Relaxed structures: Im-3m Na(110) on P4/mmm CoPt(101)

6 cells of Na(110) on 6 of CoPt(101), with [1-13] along [1-2-1]; the film is strained by +1.4% and −2.6% in the plane and +0.5% along its normal. The learned potential PET-MAD placed the film on the substrate, for up to three pairs of terminations. DFT then relaxed up to 6 Å on each side of the interface, with the rest of the substrate held and the rest of the film rigid, and the same atoms of each slab alone.

The interface (Co36Na24Pt36), relaxed in r2SCAN+rVV10:
96
Lattice="5.3438 4.573 0 -5.3438 9.1459 0 0 0 35.84" pbc="T T F"
Co 0 1.34 6.762
Pt -1.336 3.627 6.762
Pt 1.336 3.627 6.762
Pt 4.008 3.627 6.762
Co -2.672 5.913 6.762
Co 0 5.913 6.762
Co 2.672 5.913 6.762
Pt -4.008 8.2 6.762
Pt -1.336 8.2 6.762
Pt 1.336 8.2 6.762
Co -2.672 10.486 6.762
Co 0 10.486 6.762
Co 0 2.901 8.93
Co 2.672 2.901 8.93
Pt -1.336 5.188 8.93
Pt 1.336 5.188 8.93
Pt 4.008 5.188 8.93
Co -2.672 7.474 8.93
Co 0 7.474 8.93
Co 2.672 7.474 8.93
Pt -4.008 9.761 8.93
Pt -1.336 9.761 8.93
Pt 1.336 9.761 8.93
Co 0 12.047 8.93
Pt 1.336 2.176 11.098
Co 0 4.463 11.098
Co 2.672 4.463 11.098
Pt -1.336 6.749 11.098
Pt 1.336 6.749 11.098
Pt 4.008 6.749 11.098
Co -2.672 9.036 11.098
Co 0 9.036 11.098
Co 2.672 9.036 11.098
Pt -1.336 11.322 11.098
Pt 1.336 11.322 11.098
Co 0 13.608 11.098
Co 0.008 1.419 13.244
Co -0.004 5.999 13.246
Co 2.661 5.998 13.25
Co -0.01 10.571 13.236
Pt -1.339 3.721 13.271
Pt 1.331 3.708 13.269
Pt 4.001 3.708 13.258
Co -2.664 6.003 13.252
Pt -4.014 8.293 13.271
Pt -1.343 8.297 13.27
Pt 1.329 8.303 13.25
Co -2.679 10.567 13.256
Pt -1.33 5.292 15.427
Pt 1.318 5.279 15.392
Pt 4.015 5.283 15.374
Co -0.011 7.543 15.429
Co 2.672 7.562 15.412
Pt -4.001 9.851 15.432
Pt -1.328 9.865 15.423
Pt 1.339 9.878 15.39
Co 0.017 2.97 15.462
Co 2.663 2.981 15.47
Co -2.65 7.553 15.464
Co -0.006 12.13 15.457
Co 2.645 4.528 17.442
Co 5.303 4.548 17.51
Co -2.669 9.084 17.53
Co 0.037 9.088 17.477
Co 2.641 9.074 17.463
Co -0.003 4.545 17.591
Pt -4.024 6.894 17.641
Pt 1.342 6.886 17.572
Pt 3.991 6.878 17.571
Pt -1.341 11.451 17.642
Pt 1.313 2.305 17.705
Pt -1.323 6.893 17.697
Na -0.945 9.631 20.045
Na 2.786 3.47 20.104
Na -2.75 5.752 20.069
Na -4.348 8.774 20.089
Na -0.656 2.781 20.203
Na 0.685 6.458 20.209
Na -1.736 7.646 23.136
Na 1.836 8.412 23.149
Na -3.508 10.701 23.149
Na 0.044 11.451 23.141
Na 0.053 4.604 23.248
Na 3.612 5.366 23.152
Na -0.838 2.693 26.101
Na 2.725 3.455 26.101
Na -2.619 5.741 26.101
Na 0.943 6.503 26.101
Na -4.401 8.79 26.101
Na -0.838 9.552 26.101
Na 0.053 4.602 29.071
Na 3.615 5.364 29.071
Na -1.728 7.651 29.071
Na 1.834 8.413 29.071
Na -3.51 10.699 29.071
Na 0.053 11.461 29.071

The strained slab of Im-3m Na(110) alone (Na24), relaxed in r2SCAN+rVV10:
24
Lattice="5.3438 4.573 0 -5.3438 9.1459 0 0 0 22.4" pbc="T T F"
Na -0.84 2.7 6.744
Na 2.723 3.462 6.744
Na -2.621 5.748 6.744
Na 0.941 6.51 6.744
Na -4.402 8.797 6.744
Na -0.84 9.559 6.744
Na 0.051 4.605 9.717
Na 3.613 5.367 9.717
Na -1.731 7.654 9.717
Na 1.832 8.416 9.717
Na -3.512 10.702 9.717
Na 0.051 11.464 9.717
Na -0.839 2.694 12.686
Na 2.724 3.456 12.686
Na -2.62 5.743 12.686
Na 0.942 6.505 12.686
Na -4.401 8.791 12.686
Na -0.839 9.554 12.686
Na 0.052 4.604 15.656
Na 3.615 5.366 15.656
Na -1.729 7.652 15.656
Na 1.833 8.414 15.656
Na -3.511 10.701 15.656
Na 0.052 11.463 15.656
